Relaxed structures from a DFT study of the gas-phase ligand exchange HfF4 + TiCl4 → HfClF3 + TiCl3F

They can include metastable forms and fragments. Learned potentials proposed many of the starting structures.

The products' complex (4 Cl, 4 F, 1 Hf and 1 Ti atoms, singlet), relaxed in ωB97X-D3(BJ):
10
pbc="F F F"
Hf -0.921 -1.418 0.376
F 0.709 -0.043 0.921
F -0.561 -0.054 -1.082
F 0.295 -2.815 0.775
F -2.173 -2.347 -0.699
Ti 0.93 1.299 -0.403
Cl 2.468 2.298 0.741
Cl 1.987 0.903 -2.241
Cl -2.195 -0.691 2.189
Cl -0.538 2.867 -0.577

An intermediate (4 Cl, 4 F, 1 Hf and 1 Ti atoms, singlet), relaxed in ωB97X-D3(BJ):
10
pbc="F F F"
Hf -0.08 -1.829 0.3
F 0.94 0.012 -0.341
F -1.327 -3.116 0.926
F 0.321 -2.515 -1.424
F 1.317 -2.024 1.569
Ti 0.113 1.709 -0.299
Cl 1.888 2.685 -1.054
Cl -0.149 2.754 1.566
Cl -1.699 0.013 0.548
Cl -1.322 2.31 -1.79
